Relaxed structures: P63/mmc TiSe(10-10) on Fm-3m Au(111)

3 cells of TiSe(10-10) on 10 of Au(111), with [1-21-3] along [2-31]; the film is strained by +5.0% and +0.8% in the plane and −2.1% along its normal. The learned potential PET-MAD placed the film on the substrate, for up to three pairs of terminations. DFT then relaxed up to 6 Å on each side of the interface, with the rest of the substrate held and the rest of the film rigid, and the same atoms of each slab alone.

The interface (50 Au, 24 Se and 24 Ti atoms), relaxed in r2SCAN+rVV10:
98
Lattice="-1.4537 7.5535 0 -8.722 -5.0357 0 0 0 35.84" pbc="T T F"
Au -8.721 -3.36 6.936
Au -7.267 -0.842 6.936
Au -4.36 -0.842 6.936
Au -8.721 1.676 6.936
Au -5.813 1.676 6.936
Au -2.906 1.676 6.936
Au -7.267 4.194 6.936
Au -4.36 4.194 6.936
Au -1.452 4.194 6.936
Au -2.906 6.711 6.936
Au -7.268 -2.522 9.364
Au -8.722 -0.004 9.364
Au -5.815 -0.004 9.364
Au -2.907 -0.004 9.364
Au -7.268 2.514 9.364
Au -4.361 2.514 9.364
Au -1.454 2.514 9.364
Au -5.814 5.032 9.364
Au -2.907 5.032 9.364
Au -1.454 7.549 9.364
Au -7.268 -4.196 11.735
Au -8.722 -1.679 11.735
Au -5.815 -1.679 11.735
Au -2.907 -1.679 11.735
Au -7.268 0.839 11.735
Au -4.361 0.839 11.735
Au -1.454 0.839 11.735
Au -5.815 3.357 11.735
Au -2.907 3.357 11.735
Au -1.454 5.875 11.735
Au -8.691 -3.416 14.044
Au -2.902 1.637 14.035
Au -7.263 -0.778 14.053
Au -4.363 -0.788 14.076
Au -8.746 1.675 14.135
Au -5.863 1.658 14.069
Au -7.216 4.189 14.107
Au -1.448 4.234 14.091
Au -1.477 -0.853 14.151
Au -4.329 4.183 14.151
Au -7.214 -2.386 16.238
Au -1.465 2.487 16.241
Au -4.475 2.231 16.311
Au -4.271 -2.233 16.376
Au -7.324 2.368 16.529
Au -2.918 5.095 16.634
Au -8.866 0 16.665
Au -10.082 2.499 16.667
Au -2.701 0.016 16.818
Au -5.931 -0.03 17.044
Se -8.479 -2.625 18.54
Se -3.31 3.072 18.491
Se -6.581 4.046 18.491
Ti -1.846 1.104 19.224
Ti -5.523 1.874 19.183
Ti -8.766 2.81 19.291
Ti -1.2 4.328 19.313
Ti -6.33 -1.487 19.408
Ti -4.411 5.181 19.395
Se -4.148 -0.165 20.142
Se -7.647 0.631 20.14
Se -2.232 6.521 20.1
Se -6.862 -3.176 21.284
Se -1.54 2.69 21.261
Se -4.956 3.483 21.251
Ti -2.778 4.831 22.012
Ti -4.649 -1.879 22.06
Ti -8.064 -1.039 22.11
Ti -0.307 0.588 22.12
Ti -7.151 2.258 22.139
Ti -3.704 1.425 22.193
Se -2.489 -0.657 23.068
Se -5.894 0.183 23.065
Se -9.311 1.008 23.07
Se -8.556 -2.739 24.119
Se -3.226 3.136 24.119
Se -6.618 3.975 24.119
Ti -6.394 -1.521 25.073
Ti -2.002 1.074 25.074
Ti -5.394 1.913 25.074
Ti -8.786 2.752 25.074
Ti -1.064 4.354 25.073
Ti -4.456 5.194 25.073
Se -4.198 -0.224 25.819
Se -7.59 0.615 25.819
Se -2.26 6.49 25.819
Se -6.864 -3.156 27.209
Se -1.534 2.719 27.209
Se -4.925 3.558 27.209
Ti -4.623 -1.699 27.695
Ti -8.015 -0.86 27.695
Ti -0.388 0.418 27.689
Ti -3.78 1.257 27.689
Ti -7.172 2.097 27.689
Ti -2.685 5.015 27.695
Se -2.504 -0.638 28.929
Se -5.896 0.201 28.929
Se -9.288 1.04 28.929

The strained slab of P63/mmc TiSe(10-10) alone (24 Se and 24 Ti atoms), relaxed in r2SCAN+rVV10:
48
Lattice="-1.4537 7.5535 0 -8.722 -5.0357 0 0 0 24" pbc="T T F"
Se -8.575 -2.736 6.696
Se -3.244 3.139 6.696
Se -6.636 3.979 6.696
Ti -6.445 -1.649 7.901
Ti -1.986 1.212 7.902
Ti -5.375 2.051 7.901
Ti -8.767 2.89 7.901
Ti -1.114 4.227 7.901
Ti -4.505 5.066 7.902
Se -4.214 -0.218 8.337
Se -7.605 0.622 8.336
Se -2.275 6.497 8.337
Se -6.876 -3.157 9.76
Se -1.546 2.719 9.759
Se -4.938 3.558 9.759
Ti -4.694 -1.861 10.439
Ti -8.085 -1.021 10.438
Ti -0.337 0.584 10.439
Ti -3.728 1.423 10.437
Ti -7.121 2.263 10.438
Ti -2.756 4.853 10.438
Se -2.516 -0.638 11.427
Se -5.907 0.201 11.426
Se -9.299 1.04 11.426
Se -8.571 -2.735 12.519
Se -3.241 3.14 12.519
Se -6.633 3.979 12.519
Ti -6.409 -1.517 13.473
Ti -2.017 1.078 13.473
Ti -5.408 1.917 13.473
Ti -8.8 2.757 13.473
Ti -1.079 4.358 13.473
Ti -4.471 5.198 13.473
Se -4.213 -0.22 14.218
Se -7.605 0.619 14.218
Se -2.275 6.494 14.218
Se -6.878 -3.152 15.609
Se -1.548 2.723 15.609
Se -4.94 3.563 15.609
Ti -4.638 -1.695 16.094
Ti -8.03 -0.856 16.094
Ti -0.403 0.422 16.088
Ti -3.795 1.261 16.088
Ti -7.187 2.101 16.088
Ti -2.7 5.019 16.094
Se -2.519 -0.634 17.328
Se -5.911 0.205 17.328
Se -9.302 1.045 17.328
